Relaxed surfaces of Hf3TiN4 (R-3m)

Miller indices refer to the conventional cell with roughly a = 3.2 Å, c = 30.8 Å. A slab's termination, or an adsorbate's site, needn't be the most stable one. Unless it was free, the lattice is the bulk crystal's, which may come from another functional.

A (01-18) slab with O added as an adsorbate (Hf24N32OTi8), relaxed in RPBE with the first 32 atoms held:
65
Lattice="6.3897 0 0 0 12.728 0 0 0 21.8668" pbc="T T F"
N 1.597 7.91 6.186
N 4.792 7.91 6.186
N 1.597 11.157 6.233
N 4.792 11.157 6.233
N 1.597 1.613 6.314
N 4.792 1.613 6.314
N 1.597 4.687 6.278
N 4.792 4.687 6.278
Hf 0 0.081 6.423
Hf 3.195 0.081 6.423
Hf 0 6.263 6.369
Hf 3.195 6.263 6.369
Hf 0 9.526 6.367
Hf 3.195 9.526 6.367
Ti 0 3.112 6.528
Ti 3.195 3.112 6.528
N 0 0.031 8.536
N 3.195 0.031 8.536
N 0 3.075 8.546
N 3.195 3.075 8.546
N 0 6.291 8.497
N 3.195 6.291 8.497
N 0 9.552 8.496
N 3.195 9.552 8.496
Ti 1.597 1.58 8.597
Ti 4.792 1.58 8.597
Hf 1.597 4.67 8.583
Hf 4.792 4.67 8.583
Hf 1.597 7.919 8.567
Hf 4.792 7.919 8.567
Hf 1.597 11.165 8.618
Hf 4.792 11.165 8.618
Hf 0.026 3.094 10.745
Hf 3.169 3.094 10.745
Ti 3.201 12.642 10.744
Ti 6.384 12.641 10.745
N 1.597 1.484 10.836
N 4.792 1.493 10.84
Hf 0.028 6.279 10.776
Hf 3.167 6.279 10.776
Hf 3.198 9.551 10.773
Hf 6.387 9.55 10.772
N 1.598 11.153 10.815
N 4.792 11.151 10.809
N 1.598 4.686 10.867
N 4.792 4.68 10.928
N 1.598 7.915 10.893
N 4.792 7.905 10.905
Ti 1.597 11.122 12.817
Ti 4.793 11.123 12.819
Hf 1.597 1.415 12.938
Hf 4.792 1.41 12.93
Hf 4.792 4.678 13.029
Hf 1.597 7.971 13.001
Hf 4.792 7.977 12.999
N 0.003 12.607 13.035
N 3.192 12.608 13.036
N 3.221 3.052 13.078
N 6.364 3.052 13.079
N 3.218 6.333 13.096
N 6.367 6.333 13.097
N 0.003 9.525 13.079
N 3.192 9.525 13.079
Hf 1.598 4.681 13.587
O 1.603 4.679 15.394

A (01-18) slab with O added as an adsorbate (Hf24N32OTi8), relaxed in RPBE with the first 32 atoms held:
65
Lattice="6.3897 0 0 0 12.728 0 0 0 21.8668" pbc="T T F"
N 1.597 7.91 6.186
N 4.792 7.91 6.186
N 1.597 11.157 6.233
N 4.792 11.157 6.233
N 1.597 1.613 6.314
N 4.792 1.613 6.314
N 1.597 4.687 6.278
N 4.792 4.687 6.278
Hf 0 0.081 6.423
Hf 3.195 0.081 6.423
Hf 0 6.263 6.369
Hf 3.195 6.263 6.369
Hf 0 9.526 6.367
Hf 3.195 9.526 6.367
Ti 0 3.112 6.528
Ti 3.195 3.112 6.528
N 0 0.031 8.536
N 3.195 0.031 8.536
N 0 3.075 8.546
N 3.195 3.075 8.546
N 0 6.291 8.497
N 3.195 6.291 8.497
N 0 9.552 8.496
N 3.195 9.552 8.496
Ti 1.597 1.58 8.597
Ti 4.792 1.58 8.597
Hf 1.597 4.67 8.583
Hf 4.792 4.67 8.583
Hf 1.597 7.919 8.567
Hf 4.792 7.919 8.567
Hf 1.597 11.165 8.618
Hf 4.792 11.165 8.618
Ti 0 12.642 10.717
Ti 3.195 12.636 10.727
N 1.609 1.48 10.816
N 4.781 1.48 10.816
Hf 0 3.091 10.75
Hf 3.195 3.108 10.767
Hf 0 6.272 10.774
Hf 3.195 6.263 10.801
Hf 0 9.553 10.762
Hf 3.195 9.56 10.758
N 1.588 11.153 10.805
N 4.801 11.153 10.805
N 1.605 7.915 10.877
N 4.785 7.915 10.877
N 1.603 4.68 11.002
N 4.787 4.68 11.002
Ti 1.61 11.109 12.802
Ti 4.78 11.109 12.802
Hf 1.596 1.384 12.909
Hf 4.793 1.384 12.909
N 0 2.893 12.931
N 0 6.486 12.949
Hf 1.598 7.997 12.977
Hf 4.791 7.997 12.977
N 0 12.588 13.019
N 3.195 12.584 13.029
N 0 9.541 13.071
N 3.195 9.553 13.074
N 3.195 3.059 13.18
N 3.195 6.317 13.2
Hf 1.489 4.677 13.318
Hf 4.9 4.677 13.318
O 0 4.677 14.727
